Relaxed surfaces of CeAu2In (Fm-3m)

Miller indices refer to the conventional cell with roughly a = 7.0 Å. A slab's termination, or an adsorbate's site, needn't be the most stable one. Unless it was free, the lattice is the bulk crystal's, which may come from another functional.

A (331) slab (28 Au, 14 Ce and 14 In atoms, net moment 8.8 μB), relaxed in PBEsol:
56
Lattice="9.8942 0 0 2.4736 10.782 0 0 0 26.8154" pbc="T T F"
In 4.958 3.221 8.062
Au 2.599 1.515 8.552
Au 7.436 1.803 8.559
Au 9.924 8.555 8.743
Ce 7.621 10.707 8.679
Ce 12.266 10.707 8.732
Au 4.979 9.105 8.959
Au 4.951 5.899 9.166
In 2.531 7.381 9.434
In 7.402 7.401 9.457
Au 9.907 5.673 9.751
Au 9.877 2.601 10.109
Ce 2.616 4.072 10.171
Ce 7.259 4.187 10.266
Au 4.946 2.185 10.839
In 2.484 0.545 11.142
In 7.417 0.569 11.14
Au 7.375 9.718 11.434
Au 2.546 9.61 11.462
Ce 9.883 8.017 11.627
Ce 4.986 7.807 11.655
Au 2.427 6.226 12.259
Au 7.488 6.285 12.409
In 9.897 4.518 12.528
In 4.95 4.576 12.665
Au 7.304 2.839 12.968
Au 2.571 2.969 13.013
Ce 9.928 1.283 13.166
Ce 4.914 0.987 13.649
Au 4.849 10.083 13.802
Au 10.011 10.213 13.848
In 2.47 8.476 14.151
In 7.418 8.534 14.288
Au 9.827 6.767 14.406
Au 4.994 6.826 14.557
Ce 7.432 5.035 15.188
Ce 2.435 5.245 15.16
Au 9.94 3.334 15.382
Au 4.874 3.441 15.354
In 2.464 1.725 15.674
In 7.424 1.701 15.675
Au 9.896 0.085 15.976
Ce 10.055 8.865 16.549
Ce 4.805 8.98 16.644
Au 7.438 10.451 16.707
Au 7.408 7.379 17.064
In 4.89 5.671 17.381
In 9.913 5.651 17.359
Au 2.47 7.152 17.649
Au 2.442 3.947 17.857
Ce 5.049 2.345 18.083
Ce 9.694 2.345 18.136
Au 7.391 4.497 18.073
Au 7.405 0.467 18.256
Au 2.348 0.755 18.263
In 2.462 9.831 18.753

A (331) slab (14 Au, 7 Ce and 7 In atoms, net moment 4.7 μB), relaxed in PBEsol with the first 10 atoms held:
28
Lattice="4.9471 0 0 2.4736 10.782 0 0 0 26.4141" pbc="T T F"
Au 2.474 9.647 11.401
Ce 4.947 7.945 11.803
Au 2.474 6.242 12.204
In 4.947 4.54 12.605
Au 2.474 2.837 13.006
Ce 4.947 1.135 13.408
Au 4.947 10.214 13.809
In 2.474 8.512 14.21
Au 4.947 6.81 14.611
Ce 2.474 5.107 15.013
In 4.947 3.388 8.036
Au 2.474 1.849 8.354
Ce 4.947 0.041 8.631
Au 4.947 8.981 9.007
Au 4.947 5.963 9.214
In 2.474 7.44 9.436
Ce 2.474 4.164 10.149
Au 4.947 2.301 10.698
In 2.474 0.576 10.994
Au 4.947 3.4 15.363
In 2.474 1.761 15.65
Au 2.474 10.77 16.398
Ce 4.947 9.051 16.625
Au 2.474 7.252 17.065
In 4.947 5.694 17.339
Au 2.474 4.31 17.922
Ce 4.947 2.458 18.14
Au 2.474 0.813 18.246

A (110) slab (10 Au, 5 Ce and 5 In atoms, net moment 3.4 μB), relaxed in PBEsol:
20
Lattice="4.9471 0 0 0 6.9963 0 0 0 25.4742" pbc="T T F"
Au 2.474 1.865 7.743
Au 2.474 5.132 7.743
Ce 0 0 7.83
In 0 3.498 7.843
Ce 2.474 3.498 10.22
In 2.474 0 10.274
Au 0 1.725 10.271
Au 0 5.272 10.271
Ce 0 0 12.737
Au 2.474 1.794 12.737
In 0 3.498 12.737
Au 2.474 5.202 12.737
In 2.474 0 15.2
Au 0 1.725 15.203
Au 0 5.272 15.203
Ce 2.474 3.498 15.254
Ce 0 0 17.644
In 0 3.498 17.632
Au 2.474 1.865 17.731
Au 2.474 5.132 17.731

A (111) slab (6 Au, 3 Ce and 3 In atoms, net moment 2.1 μB), relaxed in PBEsol with the first 4 atoms held:
12
Lattice="4.9471 0 0 -2.4736 4.2843 0 0 0 26.6881" pbc="T T F"
Au 0 0 11.829
Ce 0 2.856 12.839
Au 2.474 1.428 13.849
In 0 0 14.859
Au 2.474 1.428 8.137
Ce 0 0 8.816
Au 0 2.856 9.72
In 2.474 1.428 10.968
Au 0 2.856 15.78
Ce 2.474 1.428 16.97
Au 0 0 18.213
In 0 2.856 18.679

A (311) slab (20 Au, 10 Ce and 10 In atoms, net moment 7.7 μB), relaxed in PBEsol:
40
Lattice="8.5686 0 0 2.8562 9.473 0 0 0 26.1273" pbc="T T F"
Au 5.463 0.975 8.151
Ce 8.322 0.039 8.345
Au 7.292 5.488 8.607
In 2.819 1.682 8.975
In 4.561 6.432 8.99
Au 9.936 6.801 9.016
Au 8.738 3.009 9.1
Au 2.717 4.382 9.847
Ce 7.339 8.242 9.823
Ce 5.672 3.342 9.901
Au 4.484 8.978 10.491
In 7.03 0.458 11.231
In 8.453 5.196 11.178
Au 4.216 1.278 11.688
Au 5.716 6.071 11.658
Ce 2.726 6.856 11.723
Ce 1.313 2.266 11.812
Au 6.985 3.023 12.565
Au 8.422 7.817 12.607
In 4.284 3.875 13.064
In 5.712 8.612 13.064
Au 3.003 9.407 13.52
Au 1.584 4.728 13.562
Ce 7.256 5.485 14.316
Ce 5.842 0.895 14.404
Au 4.353 6.473 14.439
Au 2.853 1.68 14.469
In 8.684 2.555 14.95
In 10.107 7.292 14.896
Au 6.941 8.246 15.637
Ce 2.896 4.408 16.226
Au 5.851 3.369 16.28
Ce 4.086 8.982 16.304
Au 8.4 4.741 17.028
Au 7.202 0.949 17.112
In 4.007 1.319 17.137
In 5.749 6.068 17.152
Au 1.277 2.263 17.52
Ce 8.815 7.711 17.783
Au 3.106 6.776 17.976

A (211) slab (16 Au, 8 Ce and 8 In atoms, net moment 5.2 μB), relaxed in PBEsol with the first 16 atoms held:
32
Lattice="4.9471 0 0 0 12.1179 0 0 0 25.5767" pbc="T T F"
Au 0 1.01 10.646
Ce 0 4.039 10.646
Au 0 7.069 10.646
In 0 10.098 10.646
Ce 2.474 0 12.074
Au 2.474 3.029 12.074
In 2.474 6.059 12.074
Au 2.474 9.088 12.074
In 0 2.02 13.502
Au 0 5.049 13.502
Ce 0 8.079 13.502
Au 0 11.108 13.502
Au 2.474 1.01 14.931
Ce 2.474 4.039 14.931
Au 2.474 7.069 14.931
In 2.474 10.098 14.931
Au 0 3.071 7.95
In 0 6.025 7.878
Ce 0 12.083 7.916
Au 0 9.01 8.025
Au 2.474 4.746 8.434
Au 2.474 10.885 9.019
In 2.474 1.932 9.15
Ce 2.474 7.822 9.177
Ce 0 0.257 16.4
In 0 6.146 16.427
Au 0 9.311 16.558
Au 0 3.333 17.143
Au 2.474 5.008 17.627
Au 2.474 11.186 17.551
In 2.474 2.054 17.698
Ce 2.474 8.114 17.661

A (100) slab (12 Au, 6 Ce and 6 In atoms, net moment 5.4 μB), relaxed in PBEsol:
24
Lattice="6.9963 0 0 0 6.9963 0 0 0 26.0744" pbc="T T F"
In 3.498 0 7.854
Ce 0 0 8.428
Au 2.036 2.062 9.297
Au 4.961 2.062 9.297
Au 2.036 4.935 9.297
Au 4.961 4.935 9.297
Ce 3.498 0 11.149
Ce 0 3.498 11.077
In 3.498 3.498 11.484
In 0 0 11.557
Au 1.747 1.749 13.037
Au 5.249 1.749 13.037
Au 1.747 5.247 13.037
Au 5.249 5.247 13.037
In 0 3.498 14.518
In 3.498 0 14.59
Ce 3.498 3.498 14.926
Ce 0 0 14.997
Au 2.036 1.436 16.777
Au 4.961 1.436 16.777
Au 2.036 5.56 16.777
Au 4.961 5.56 16.777
Ce 0 3.498 17.647
In 3.498 3.498 18.221
